Relaxed structures from a DFT study of interstitial H in amorphous In-Ga-Zn oxide (In:Ga:Zn = 1:3:6)

They can include metastable forms and reference structures, such as a clean host or a free molecule. Learned potentials proposed many of the starting structures, and made any amorphous part.

A periodic cell (Ga21HIn7O84Zn42, charge -1), relaxed in HSE06:
155
Lattice="12.5287 0 0 0 12.5287 0 0 0 12.5287" pbc="T T T"
O 10.479 5.902 0.01
O 1.561 5.109 0.105
Zn 11.761 1.775 0.236
O 4.739 4.311 0.159
O 4.718 12.014 0.23
Zn 3.436 5.729 0.492
In 8.485 8.883 0.556
Ga 9.421 12.203 0.612
O 6.35 1.972 0.729
O 7.208 5.169 0.878
O 10.611 3.135 0.984
O 6.639 9.696 1.034
O 3.249 9.521 1.123
Ga 6.174 3.686 1.35
Zn 4.943 8.608 1.345
O 9.692 10.468 1.275
O 0.171 10.053 1.503
Zn 1.939 2.115 1.63
Zn 4.965 0.788 1.669
O 0.27 0.936 1.686
Zn 1.552 8.555 1.679
O 0.042 6.62 1.757
Zn 1.193 11.738 1.837
Ga 1.19 5.217 2.011
Zn 10.656 6.69 1.981
O 8.795 7.521 2.045
O 9.443 0.657 2.133
O 2.878 5.87 2.306
Ga 11.159 10.2 2.49
O 6.516 0.037 2.648
O 3.313 1.145 2.567
O 1.012 3.549 2.641
Zn 7.939 5.816 2.558
Ga 10.009 3.388 2.677
Zn 7.029 10.802 2.651
O 8.141 3.083 2.777
Ga 7.862 1.229 2.9
O 5.235 3.462 2.857
Zn 11.298 0.813 2.991
O 9.882 5.206 3.051
O 4.99 7.918 3.124
O 10.966 8.587 3.32
Ga 3.484 6.995 3.606
O 1.975 8.117 3.599
O 1.961 11.394 3.658
O 11.369 11.565 3.674
Zn 9.061 8.512 3.831
O 10.978 2.471 3.979
O 7.581 9.696 4.004
Ga 2.746 0.481 4.147
Ga 5.325 4.56 4.229
O 7.007 5.407 4.223
Zn 0.057 8.075 4.421
Zn 5.801 9.024 4.481
Zn 2.544 9.736 4.631
O 7.959 1.375 4.741
In 0.599 3.071 4.654
Zn 7.716 3.406 4.786
O 4.244 5.843 4.833
O 1.157 1.126 4.858
Zn 10.034 5.67 4.945
Zn 0.302 11.671 4.939
O 11.736 6.586 5.315
O 4.316 10.003 5.28
O 1.609 4.798 5.378
O 9.038 7.359 5.405
O 3.987 0.514 5.485
O 0.701 9.639 5.464
O 5.783 3.319 5.677
Zn 7.18 6.713 5.686
O 9.124 4.167 5.872
Zn 10.327 2.591 5.968
Ga 8.045 0.224 6.142
Ga 5.155 1.668 6.264
O 11.917 3.654 6.289
Ga 0.128 5.368 6.338
O 6.435 8.435 6.277
Zn 3.04 5.694 6.366
Zn 4.783 11.463 6.431
O 8.806 11.141 6.505
O 6.307 0.29 6.803
O 3.115 7.556 6.763
Zn 7.992 9.47 6.754
Zn 10.266 7.69 6.892
O 12.379 11.761 6.942
O 9.46 1.154 7.008
Zn 4.623 8.62 7.094
Ga 0.256 9.913 7.225
O 7.083 5.809 7.39
Zn 5.82 4.285 7.466
Zn 10.426 11.935 7.495
O 11.195 9.161 7.676
O 3.899 4.65 7.817
O 10.601 6 7.822
O 0.786 6.18 7.849
O 4.462 2.027 7.95
In 8.964 4.753 7.924
Zn 0.84 0.51 8.125
O 4.423 10.468 8.086
O 1.302 2.501 8.214
O 8.686 8.418 8.301
Ga 3.017 3.071 8.446
Zn 2.075 7.666 8.365
O 7.316 3.402 8.47
O 1.492 9.52 8.468
Zn 8.79 1.905 8.728
O 10.11 3.273 8.896
In 7.148 7.168 9.006
O 11.59 0.714 9.088
Ga 11.966 6.068 9.054
O 5.382 8.128 9.063
Zn 2.707 10.831 9.134
Zn 5.533 1.003 9.255
In 12.026 2.805 9.339
O 9.698 11.277 9.345
O 2.093 0.027 9.475
Zn 3.97 5.614 9.597
In 10.308 9.186 9.608
Ga 5.211 9.855 9.659
O 7.556 0.923 9.786
O 8.396 5.661 9.905
O 2.635 6.837 10.019
Zn 7.951 11.605 10.004
H 4.979 12.227 9.95
O 3.133 3.72 10.219
Ga 7.086 4.084 10.179
O 5.84 5.477 10.232
O 12.412 4.768 10.289
O 11.435 7.349 10.277
Ga 11.098 12.055 10.374
O 6.71 10.303 10.548
O 5.726 2.516 10.673
O 11.751 10.379 10.67
O 3.676 9.925 10.793
Zn 9.641 6.642 10.978
Zn 1.801 0.746 11.218
O 0.335 2.163 11.209
O 8.986 8.456 11.196
Zn 1.438 3.769 11.258
O 8.189 3.233 11.42
Zn 3.058 8.093 11.369
Ga 7.219 1.618 11.616
Ga 4.196 2.944 11.581
O 10.692 0.281 11.988
In 0.01 6.473 11.998
Zn 0.445 9.999 12.026
Zn 5.948 5.946 12.124
O 1.225 8.184 12.224
Zn 6.3 11.157 12.246
O 7.87 12.39 12.166
O 2.827 2.038 12.365
Zn 9.506 4.205 12.392
Ga 3.377 10.867 12.429
O 1.699 11.612 12.358
O 4.569 7.24 12.476

A periodic cell (Ga21HIn7O84Zn42, charge +1), relaxed in r2SCAN:
155
Lattice="12.5287 0 0 0 12.5287 0 0 0 12.5287" pbc="T T T"
Zn 9.302 4.325 0.021
O 10.488 5.948 0.033
O 4.633 7.099 0.015
O 4.897 4.133 0.078
O 1.634 5.067 0.144
Zn 11.667 1.814 0.225
O 4.629 12.012 0.235
In 8.456 8.861 0.489
Zn 3.574 5.508 0.567
Ga 9.415 12.173 0.592
O 7.373 5.132 0.838
O 6.551 1.875 0.892
O 10.507 3.16 0.951
O 3.219 9.33 0.975
O 6.61 9.683 1.009
O 9.685 10.432 1.234
Zn 4.976 8.549 1.325
Ga 6.323 3.638 1.381
O 0.153 10.016 1.488
Zn 1.858 2.098 1.642
Zn 1.45 8.451 1.647
Zn 4.926 0.75 1.694
O 0.191 0.941 1.669
O 0.107 6.648 1.779
Zn 1.1 11.742 1.803
Ga 1.221 5.212 2.036
Zn 10.695 6.744 1.978
O 8.784 7.539 2.016
O 9.363 0.638 2.111
O 2.938 5.801 2.341
Ga 11.133 10.182 2.469
O 3.32 1.265 2.573
O 0.956 3.541 2.639
Zn 7.949 5.863 2.574
Ga 9.988 3.409 2.673
Zn 7.02 10.763 2.652
O 6.419 12.489 2.685
Ga 7.732 1.25 2.767
O 8.102 3.134 2.758
O 5.218 3.593 2.801
Zn 11.199 0.793 2.962
O 9.898 5.237 3.023
O 4.971 7.962 3.138
O 10.956 8.554 3.287
Ga 3.478 7.007 3.586
O 1.978 8.125 3.596
O 1.98 11.434 3.569
O 11.36 11.553 3.655
Zn 9.046 8.509 3.793
O 10.957 2.462 3.955
O 7.571 9.681 4.022
Ga 2.75 0.516 4.11
Ga 5.295 4.652 4.205
O 6.988 5.468 4.204
Zn 0.054 8.093 4.381
Zn 5.782 9.051 4.482
Zn 2.541 9.808 4.51
In 0.563 3.066 4.648
O 7.821 1.396 4.66
Zn 7.665 3.406 4.749
O 1.172 1.116 4.89
Zn 9.995 5.7 4.905
O 4.211 5.919 4.907
Zn 0.3 11.721 4.909
O 1.523 4.875 5.325
O 11.687 6.655 5.307
O 4.063 0.508 5.393
O 9.004 7.378 5.381
O 0.721 9.676 5.396
O 4.254 9.996 5.377
O 5.736 3.41 5.66
Zn 7.151 6.739 5.675
O 9.111 4.15 5.798
Zn 10.33 2.573 5.903
Ga 8.037 0.284 6.083
Ga 5.142 1.736 6.185
O 11.899 3.654 6.3
Ga 0.033 5.403 6.336
O 6.4 8.445 6.269
Zn 2.969 5.521 6.365
O 8.736 11.15 6.406
Zn 4.729 11.57 6.495
Zn 7.987 9.46 6.643
Zn 10.297 7.703 6.818
O 6.345 0.443 6.899
O 9.548 1.098 6.889
O 12.368 11.764 6.943
Zn 4.638 8.879 7.053
O 3.46 7.312 7.226
Ga 0.282 9.909 7.163
Zn 10.392 11.717 7.316
O 7.118 5.82 7.384
Zn 5.773 4.396 7.454
O 11.17 9.239 7.574
O 10.642 5.97 7.723
In 8.976 4.694 7.831
O 0.801 6.239 7.817
H 4.109 6.938 7.844
O 4.438 1.951 7.906
O 3.861 4.631 7.87
Zn 0.738 0.556 8.109
O 1.302 2.499 8.215
O 8.711 8.44 8.209
O 4.397 10.617 8.158
O 1.569 9.449 8.339
Ga 3.039 2.993 8.479
O 7.127 3.377 8.497
Zn 1.999 7.617 8.607
Zn 6.158 1.562 8.843
Zn 9.384 1.587 8.805
O 10.123 3.333 8.914
Ga 11.944 6.097 9.021
In 7.204 7.223 8.997
O 5.398 8.142 9.023
O 11.431 0.847 9.104
Zn 2.594 10.819 9.181
O 9.701 11.269 9.265
In 12.082 2.928 9.369
In 10.295 9.183 9.542
O 1.934 12.524 9.499
O 7.829 0.966 9.731
Ga 5.136 9.812 9.683
Zn 3.976 5.462 9.784
O 8.495 5.673 9.824
Zn 7.967 11.596 9.964
Ga 7.285 4.222 10.131
O 5.904 5.475 10.233
O 2.708 6.778 10.155
O 11.396 7.388 10.216
O 3.217 3.607 10.26
O 12.487 4.856 10.292
Ga 11.089 12.054 10.336
O 6.546 10.529 10.507
O 11.778 10.383 10.579
O 5.599 1.855 10.763
O 3.598 9.904 10.771
Zn 9.672 6.656 10.991
O 8.836 8.425 11.075
O 0.291 2.179 11.225
Zn 1.691 0.703 11.254
Zn 1.545 3.643 11.407
O 8.08 3.252 11.452
Ga 7.248 1.555 11.624
Ga 4.242 2.709 11.599
Zn 3.068 8.036 11.559
O 10.69 0.256 11.971
In 0.039 6.391 11.962
Zn 0.382 9.964 12.005
Zn 6.041 5.882 12.133
O 7.871 12.329 12.122
O 1.144 8.156 12.17
Zn 6.256 11.197 12.304
O 2.728 2.025 12.38
Ga 3.321 10.819 12.437
O 1.646 11.574 12.365

A periodic cell (Ga21HIn7O84Zn42, charge +1), relaxed in HSE06:
155
Lattice="12.5287 0 0 0 12.5287 0 0 0 12.5287" pbc="T T T"
Zn 9.302 4.307 0.013
O 10.484 5.934 0.012
O 4.631 7.085 0.02
O 4.884 4.131 0.071
O 1.62 5.067 0.139
Zn 11.664 1.806 0.228
O 4.636 11.977 0.253
In 8.478 8.869 0.505
Zn 3.568 5.501 0.578
Ga 9.405 12.181 0.597
O 7.361 5.117 0.84
O 6.52 1.883 0.866
O 3.213 9.308 0.946
O 10.498 3.152 0.958
O 6.627 9.673 0.993
Zn 4.978 8.542 1.314
O 9.671 10.448 1.257
Ga 6.307 3.63 1.374
O 0.143 10.019 1.485
Zn 1.434 8.446 1.639
Zn 4.944 0.735 1.693
O 0.205 0.944 1.665
Zn 1.876 2.097 1.651
O 0.089 6.633 1.766
Zn 1.098 11.737 1.802
Ga 1.212 5.21 2.023
Zn 10.684 6.717 1.967
O 8.792 7.531 2.008
O 9.372 0.641 2.116
O 2.914 5.819 2.334
Ga 11.133 10.189 2.474
O 3.334 1.255 2.576
O 0.97 3.548 2.647
Zn 7.952 5.849 2.565
Zn 7.045 10.762 2.626
Ga 9.98 3.4 2.676
O 6.451 12.495 2.686
Ga 7.758 1.24 2.807
O 8.098 3.117 2.765
O 5.206 3.628 2.79
Zn 11.215 0.796 2.96
O 9.891 5.224 3.031
O 4.952 7.981 3.133
O 10.956 8.57 3.292
Ga 3.469 7.018 3.574
O 1.969 8.131 3.592
O 1.981 11.442 3.577
O 11.375 11.558 3.652
Zn 9.047 8.502 3.793
O 10.958 2.462 3.948
O 7.568 9.675 4.002
Ga 2.752 0.521 4.11
Ga 5.296 4.663 4.203
O 6.987 5.468 4.204
Zn 0.044 8.107 4.392
Zn 5.784 9.056 4.478
Zn 2.538 9.81 4.508
In 0.57 3.071 4.643
O 7.835 1.399 4.683
Zn 7.662 3.415 4.753
O 1.18 1.133 4.88
Zn 10.011 5.692 4.914
O 4.206 5.929 4.886
Zn 0.305 11.723 4.915
O 1.544 4.852 5.346
O 11.704 6.647 5.316
O 4.057 0.515 5.397
O 9.021 7.377 5.384
O 0.724 9.682 5.411
O 4.255 9.995 5.377
O 5.726 3.409 5.651
Zn 7.176 6.736 5.678
O 9.109 4.147 5.81
Zn 10.331 2.573 5.893
Ga 8.034 0.294 6.108
Ga 5.131 1.741 6.187
O 11.897 3.669 6.264
Ga 0.058 5.399 6.331
O 6.409 8.442 6.259
Zn 2.996 5.529 6.359
O 8.718 11.158 6.415
Zn 4.719 11.571 6.49
Zn 7.992 9.457 6.66
Zn 10.308 7.694 6.83
O 6.338 0.46 6.903
O 9.552 1.099 6.9
O 12.362 11.768 6.949
Zn 4.648 8.871 7.042
O 3.46 7.319 7.233
Ga 0.274 9.919 7.171
Zn 10.383 11.716 7.32
O 7.13 5.809 7.383
Zn 5.777 4.385 7.452
O 11.167 9.244 7.581
O 10.625 5.967 7.733
In 8.981 4.687 7.835
O 0.784 6.239 7.823
O 4.425 1.966 7.898
O 3.864 4.629 7.869
H 4.088 6.959 7.873
Zn 0.728 0.56 8.131
O 1.287 2.512 8.235
O 8.713 8.443 8.227
O 4.404 10.607 8.151
O 1.554 9.457 8.346
Ga 3.027 3.002 8.476
O 7.133 3.379 8.498
Zn 1.983 7.621 8.6
Zn 6.151 1.567 8.841
Zn 9.389 1.595 8.812
O 10.134 3.34 8.916
Ga 11.93 6.088 9.019
In 7.209 7.213 8.967
O 5.424 8.142 9.018
O 11.43 0.851 9.131
Zn 2.606 10.816 9.176
O 9.703 11.266 9.271
In 12.078 2.925 9.397
In 10.303 9.187 9.547
O 1.94 12.521 9.499
O 7.827 0.974 9.733
Ga 5.142 9.805 9.674
Zn 3.972 5.46 9.778
O 8.485 5.685 9.824
Zn 7.968 11.608 9.961
Ga 7.287 4.228 10.123
O 2.726 6.796 10.141
O 5.903 5.463 10.23
O 11.395 7.386 10.206
O 3.214 3.606 10.254
O 12.476 4.857 10.292
Ga 11.081 12.05 10.345
O 6.544 10.54 10.485
O 11.769 10.384 10.587
O 5.586 1.845 10.755
O 3.61 9.904 10.763
Zn 9.67 6.677 10.984
O 8.88 8.457 11.107
O 0.292 2.182 11.235
Zn 1.698 0.699 11.256
O 8.068 3.252 11.441
Zn 1.553 3.638 11.41
Ga 7.233 1.56 11.618
Ga 4.242 2.712 11.588
Zn 3.06 8.033 11.563
O 10.684 0.246 11.978
In 0.026 6.381 11.957
Zn 0.382 9.958 12.004
Zn 6.029 5.865 12.127
O 7.869 12.34 12.123
O 1.123 8.138 12.165
Zn 6.264 11.186 12.286
O 2.734 2.03 12.374
Ga 3.324 10.806 12.429
O 1.657 11.564 12.364

A periodic cell (Ga21HIn7O84Zn42, charge +1), relaxed in r2SCAN:
155
Lattice="12.5287 0 0 0 12.5287 0 0 0 12.5287" pbc="T T T"
Zn 9.328 4.307 0.015
O 10.486 5.938 0.01
O 4.849 4.184 0.093
O 1.572 5.109 0.129
Zn 11.694 1.823 0.225
O 4.645 12.064 0.155
In 8.449 8.892 0.541
Zn 3.519 5.569 0.553
Ga 9.42 12.188 0.598
O 6.508 1.898 0.833
O 7.32 5.159 0.838
O 10.552 3.178 0.959
O 6.592 9.705 1.03
O 3.234 9.489 1.129
Zn 4.926 8.576 1.316
O 9.694 10.454 1.256
Ga 6.297 3.645 1.361
O 0.153 10.032 1.499
Zn 4.944 0.76 1.662
O 0.216 0.936 1.666
Zn 1.884 2.082 1.699
Zn 1.531 8.547 1.685
O 0.075 6.657 1.763
Zn 1.146 11.732 1.846
Zn 10.688 6.747 2.049
O 8.786 7.541 2.035
O 9.396 0.655 2.116
Ga 1.193 5.225 2.05
O 2.914 5.809 2.341
Ga 11.142 10.184 2.493
O 3.306 1.143 2.569
Zn 7.952 5.85 2.569
O 8.121 3.114 2.74
Ga 10.009 3.406 2.679
O 0.983 3.545 2.662
Zn 6.993 10.765 2.7
O 6.449 12.51 2.655
Ga 7.771 1.244 2.802
O 5.222 3.497 2.798
Zn 11.236 0.792 2.973
O 9.872 5.226 3.027
O 4.995 7.92 3.106
O 10.953 8.562 3.323
Ga 3.487 6.999 3.607
O 1.977 8.108 3.601
O 1.954 11.354 3.64
O 11.352 11.555 3.681
Zn 9.039 8.523 3.808
O 10.992 2.467 3.963
Ga 2.76 0.426 4.138
O 7.55 9.678 4.069
Ga 5.301 4.584 4.182
O 7.002 5.407 4.191
Zn 0.056 8.042 4.422
Zn 5.741 9.022 4.482
Zn 2.529 9.714 4.649
O 7.861 1.404 4.681
In 0.624 3.016 4.685
Zn 7.694 3.42 4.741
O 1.182 1.059 4.906
Zn 10.057 5.672 4.941
O 4.289 5.895 4.861
Zn 0.294 11.655 4.938
O 11.842 6.407 5.074
O 9.014 7.327 5.343
O 4.072 0.47 5.42
O 1.703 4.686 5.447
O 4.285 10 5.36
O 0.671 9.621 5.458
Zn 7.139 6.72 5.627
O 5.754 3.375 5.654
O 9.137 4.132 5.817
Zn 10.364 2.575 5.897
Ga 8.045 0.332 6.133
Ga 5.135 1.716 6.192
Ga 0.176 5.338 6.271
O 6.38 8.409 6.287
O 11.943 3.617 6.367
Zn 3.078 5.691 6.374
O 8.73 11.19 6.443
Zn 4.705 11.508 6.517
Zn 7.832 9.581 6.642
O 3.079 7.56 6.744
O 6.358 0.461 6.941
O 9.552 1.149 6.947
Zn 9.992 7.835 6.903
O 12.344 11.727 6.975
Zn 4.562 8.657 7.065
Ga 0.234 9.859 7.227
O 7.116 5.817 7.349
Zn 5.782 4.388 7.421
Zn 10.386 11.784 7.36
O 10.47 6.096 7.688
O 11.139 9.153 7.67
In 8.955 4.677 7.843
O 0.696 6.305 7.753
O 4.46 1.988 7.91
O 3.894 4.673 7.865
Zn 0.767 0.515 8.103
O 1.362 2.471 8.19
O 4.347 10.571 8.16
O 8.58 8.556 8.254
Zn 2.103 7.63 8.371
Ga 3.075 3.043 8.469
O 7.166 3.407 8.504
O 1.441 9.447 8.498
Zn 6.193 1.583 8.819
Zn 9.428 1.67 8.867
Ga 11.813 6.337 8.877
In 7.121 7.214 8.943
O 10.199 3.426 9.008
O 5.291 8.096 9.044
O 11.453 0.868 9.102
Zn 2.576 10.798 9.19
In 12.166 2.939 9.269
O 9.697 11.317 9.283
O 1.936 12.517 9.518
In 10.232 9.239 9.613
O 7.859 1.005 9.746
Zn 4.004 5.573 9.672
Ga 5.117 9.801 9.667
O 8.449 5.713 9.822
H 1.1 5.373 9.888
O 2.541 6.701 10.024
Zn 7.947 11.628 9.963
O 0.186 5.045 10.1
Ga 7.257 4.248 10.152
O 5.879 5.501 10.245
O 3.192 3.65 10.26
O 11.343 7.409 10.267
Ga 11.092 12.091 10.351
O 6.53 10.539 10.476
O 11.73 10.409 10.647
O 5.632 1.958 10.718
O 3.595 9.872 10.801
Zn 9.594 6.673 11.021
O 8.834 8.467 11.13
O 0.287 2.249 11.191
Zn 1.704 0.713 11.258
Zn 3.016 8.002 11.378
O 8.092 3.28 11.455
Ga 7.253 1.576 11.614
Ga 4.26 2.763 11.57
Zn 1.622 3.563 11.57
O 10.681 0.306 11.973
In 0 6.51 12.035
Zn 0.401 10.012 12.023
Zn 5.981 5.925 12.148
O 7.877 12.336 12.117
O 1.206 8.207 12.195
Zn 6.265 11.195 12.294
O 2.757 2.039 12.396
Ga 3.338 10.841 12.443
O 1.658 11.603 12.378
O 4.541 7.16 12.476

A periodic cell (Ga21HIn7O84Zn42, charge +1), relaxed in HSE06:
155
Lattice="12.5287 0 0 0 12.5287 0 0 0 12.5287" pbc="T T T"
O 4.825 4.194 0.079
O 1.553 5.107 0.125
Zn 11.692 1.813 0.232
O 4.652 12.037 0.167
Zn 3.503 5.575 0.551
In 8.466 8.9 0.553
Ga 9.41 12.198 0.603
O 6.446 1.92 0.781
O 7.295 5.149 0.841
O 10.541 3.167 0.965
O 6.607 9.698 1.012
O 3.234 9.478 1.114
Ga 6.266 3.646 1.347
Zn 4.929 8.57 1.313
O 9.683 10.467 1.27
O 0.147 10.037 1.499
Zn 4.96 0.757 1.655
O 0.233 0.939 1.664
Zn 1.904 2.082 1.706
Zn 1.531 8.553 1.681
O 0.052 6.635 1.755
Zn 1.146 11.729 1.845
Ga 1.184 5.222 2.041
Zn 10.673 6.729 2.045
O 8.786 7.536 2.026
O 9.411 0.652 2.124
O 2.89 5.833 2.327
Ga 11.141 10.192 2.495
O 3.321 1.138 2.573
Zn 7.945 5.839 2.558
O 6.486 12.527 2.645
O 8.117 3.09 2.749
Ga 9.998 3.397 2.679
O 0.997 3.55 2.667
Zn 7.005 10.77 2.67
O 5.208 3.524 2.789
Ga 7.812 1.228 2.858
Zn 11.256 0.795 2.973
O 9.859 5.214 3.032
O 4.977 7.935 3.109
O 10.946 8.575 3.319
Ga 3.478 7.004 3.596
O 1.97 8.111 3.599
O 1.958 11.366 3.647
O 11.367 11.559 3.677
Zn 9.033 8.521 3.808
O 10.99 2.467 3.954
O 7.541 9.68 4.043
Ga 2.764 0.435 4.137
Ga 5.3 4.59 4.18
O 6.997 5.408 4.192
Zn 0.046 8.056 4.423
Zn 5.742 9.03 4.485
Zn 2.525 9.718 4.64
O 7.883 1.404 4.715
In 0.631 3.026 4.678
Zn 7.691 3.429 4.746
O 4.27 5.891 4.839
O 1.192 1.08 4.894
Zn 10.058 5.671 4.943
Zn 0.3 11.658 4.942
O 11.833 6.427 5.099
O 4.072 0.473 5.42
O 1.699 4.687 5.445
O 9.023 7.336 5.351
O 4.279 9.996 5.366
O 0.671 9.629 5.468
O 5.747 3.371 5.644
Zn 7.159 6.717 5.634
O 9.134 4.13 5.831
Zn 10.364 2.573 5.887
Ga 8.049 0.336 6.165
Ga 5.13 1.717 6.192
O 11.942 3.629 6.321
Ga 0.179 5.34 6.265
O 6.385 8.406 6.281
Zn 3.083 5.686 6.368
O 8.712 11.19 6.457
Zn 4.679 11.507 6.516
Zn 7.838 9.567 6.673
O 3.095 7.544 6.77
O 6.358 0.481 6.948
Zn 10.012 7.817 6.92
O 9.566 1.142 6.958
O 12.343 11.733 6.98
Zn 4.569 8.654 7.063
Ga 0.23 9.869 7.23
Zn 5.784 4.377 7.416
O 7.123 5.806 7.351
Zn 10.381 11.766 7.361
O 10.465 6.084 7.709
O 11.13 9.177 7.67
In 8.959 4.671 7.848
O 0.685 6.295 7.756
O 4.444 1.993 7.897
O 3.894 4.662 7.859
Zn 0.757 0.52 8.123
O 1.342 2.485 8.21
O 4.352 10.57 8.164
O 8.591 8.541 8.268
Zn 2.086 7.63 8.372
Ga 3.063 3.043 8.465
O 7.175 3.411 8.502
O 1.438 9.455 8.491
Zn 6.19 1.585 8.809
Zn 9.44 1.671 8.871
Ga 11.814 6.317 8.885
In 7.127 7.203 8.922
O 10.216 3.428 9.003
O 5.325 8.106 9.044
O 11.455 0.868 9.134
Zn 2.583 10.795 9.19
In 12.164 2.928 9.312
O 9.702 11.308 9.293
O 1.942 12.515 9.518
In 10.246 9.239 9.617
O 7.863 1.013 9.746
Zn 3.997 5.564 9.659
Ga 5.124 9.801 9.664
O 8.44 5.721 9.822
H 1.098 5.376 9.898
O 2.545 6.7 10.023
Zn 7.954 11.642 9.965
Ga 7.256 4.254 10.143
O 0.19 5.044 10.106
O 5.876 5.492 10.237
O 3.191 3.642 10.252
O 11.349 7.405 10.259
Ga 11.086 12.081 10.363
O 6.531 10.553 10.459
O 5.623 1.96 10.693
O 11.729 10.407 10.652
O 3.604 9.868 10.798
Zn 9.596 6.693 11.01
O 0.292 2.252 11.209
O 8.876 8.494 11.157
Zn 1.721 0.709 11.262
O 8.083 3.284 11.442
Zn 3.009 8 11.379
Ga 7.238 1.586 11.601
Ga 4.268 2.765 11.56
Zn 1.639 3.56 11.569
O 10.68 0.292 11.983
In 12.518 6.503 12.042
Zn 0.403 10.006 12.026
Zn 5.963 5.915 12.137
O 7.875 12.357 12.121
O 1.191 8.192 12.197
Zn 6.274 11.191 12.277
O 2.77 2.042 12.389
Ga 3.342 10.831 12.44
O 1.669 11.593 12.377
Zn 9.339 4.287 12.526
O 10.482 5.924 12.514
O 4.536 7.157 12.476

A periodic cell (Ga21HIn7O84Zn42, charge -1), relaxed in r2SCAN:
155
Lattice="12.5287 0 0 0 12.5287 0 0 0 12.5287" pbc="T T T"
Zn 9.322 4.304 0.007
O 10.488 5.93 0.029
O 4.886 4.197 0.069
O 1.63 5.097 0.127
Zn 11.698 1.811 0.238
O 4.65 12.028 0.224
Zn 3.555 5.571 0.549
In 8.454 8.892 0.549
Ga 9.411 12.193 0.621
O 6.487 1.915 0.843
O 7.371 5.154 0.829
O 10.531 3.156 0.956
O 3.215 9.383 1.022
O 6.595 9.705 1.006
Zn 4.962 8.583 1.327
O 9.707 10.455 1.267
Ga 6.314 3.662 1.358
O 0.157 10.028 1.503
Zn 1.892 2.108 1.649
Zn 4.944 0.791 1.661
O 0.228 0.941 1.681
O 0.099 6.658 1.745
Zn 1.474 8.484 1.663
Zn 1.138 11.73 1.851
Ga 1.22 5.232 2.023
Zn 10.707 6.736 2.001
O 8.83 7.541 2.039
O 9.401 0.649 2.154
O 2.929 5.845 2.333
Ga 11.149 10.182 2.502
O 3.318 1.209 2.576
O 0.994 3.56 2.648
Zn 7.99 5.862 2.577
Zn 6.979 10.807 2.638
O 6.421 0.017 2.711
O 8.115 3.137 2.731
Ga 10.01 3.402 2.677
Ga 7.767 1.26 2.794
O 5.218 3.601 2.784
Zn 11.244 0.794 2.987
O 9.911 5.221 3.029
O 4.986 7.98 3.132
O 10.982 8.569 3.348
Ga 3.494 7.036 3.603
O 1.982 8.138 3.598
O 1.998 11.368 3.623
O 11.403 11.557 3.678
Zn 9.071 8.535 3.856
O 7.557 9.647 3.917
O 10.992 2.466 3.96
Ga 2.779 0.452 4.127
Ga 5.326 4.652 4.192
O 7.03 5.454 4.206
Zn 0.081 8.061 4.441
Zn 5.809 9.063 4.505
O 7.883 1.432 4.666
In 0.626 3.035 4.662
Zn 7.703 3.437 4.745
Zn 2.571 9.735 4.653
O 1.191 1.077 4.878
Zn 10.129 5.658 4.939
O 4.283 5.939 4.872
Zn 0.332 11.68 4.95
O 11.907 6.416 5.108
O 4.075 0.476 5.423
O 9.095 7.295 5.352
O 4.323 10.021 5.375
O 1.731 4.664 5.481
O 0.716 9.644 5.468
O 5.757 3.407 5.639
Zn 7.214 6.779 5.655
O 9.158 4.13 5.804
Zn 10.365 2.551 5.923
Ga 8.078 0.279 6.061
Ga 5.14 1.739 6.169
O 8.805 11.129 6.202
O 11.938 3.623 6.313
Ga 0.204 5.326 6.32
O 6.433 8.443 6.289
Zn 3.069 5.736 6.39
Zn 4.764 11.52 6.555
O 3.066 7.598 6.784
O 6.379 0.499 6.875
O 9.573 1.079 6.906
Zn 10.045 7.805 6.94
Zn 7.718 9.741 7.022
O 12.384 11.754 6.972
Zn 4.601 8.645 7.056
Ga 0.253 9.88 7.23
Zn 10.388 11.606 7.257
Zn 5.785 4.405 7.422
O 7.142 5.819 7.357
O 11.079 9.302 7.588
O 10.569 6.056 7.712
In 8.984 4.694 7.827
O 0.771 6.208 7.832
O 4.438 2.006 7.885
O 3.9 4.694 7.861
H 6.905 10.813 8.043
Zn 0.721 0.547 8.162
O 4.272 10.583 8.176
O 1.312 2.502 8.26
O 8.649 8.457 8.3
Ga 3.041 3.07 8.448
Zn 2.102 7.622 8.439
O 7.137 3.392 8.495
O 1.377 9.428 8.553
Zn 6.169 1.592 8.813
Zn 9.375 1.552 8.817
O 10.11 3.318 8.909
Ga 11.9 6.134 8.989
In 7.136 7.181 8.994
O 5.337 8.125 9.007
O 11.428 0.871 9.152
Zn 2.541 10.789 9.204
O 9.665 11.282 9.218
In 12.075 2.946 9.381
Zn 7.718 11.471 9.378
O 1.92 12.515 9.541
In 10.26 9.213 9.614
O 7.8 0.883 9.715
Zn 4.004 5.59 9.678
Ga 5.119 9.822 9.655
O 8.489 5.67 9.833
Ga 7.284 4.215 10.141
O 2.673 6.819 10.089
O 3.224 3.672 10.238
O 5.918 5.502 10.229
O 11.369 7.405 10.22
O 12.441 4.886 10.28
Ga 10.982 12.077 10.348
O 6.532 10.488 10.532
O 5.619 1.939 10.723
O 11.675 10.419 10.681
O 3.594 9.908 10.795
Zn 9.648 6.66 11.01
O 8.853 8.431 11.149
O 0.313 2.22 11.245
Zn 1.705 0.731 11.277
O 8.098 3.227 11.441
Zn 1.562 3.69 11.37
Zn 3.042 8.062 11.49
Ga 7.247 1.52 11.598
Ga 4.254 2.777 11.569
In 0.029 6.424 11.941
O 10.66 0.306 11.987
Zn 0.385 10.001 12.017
Zn 6.031 5.923 12.134
O 1.149 8.186 12.175
O 7.842 12.383 12.246
Zn 6.286 11.215 12.263
O 2.764 2.063 12.38
Ga 3.337 10.837 12.444
O 1.657 11.597 12.392
O 4.617 7.149 12.514
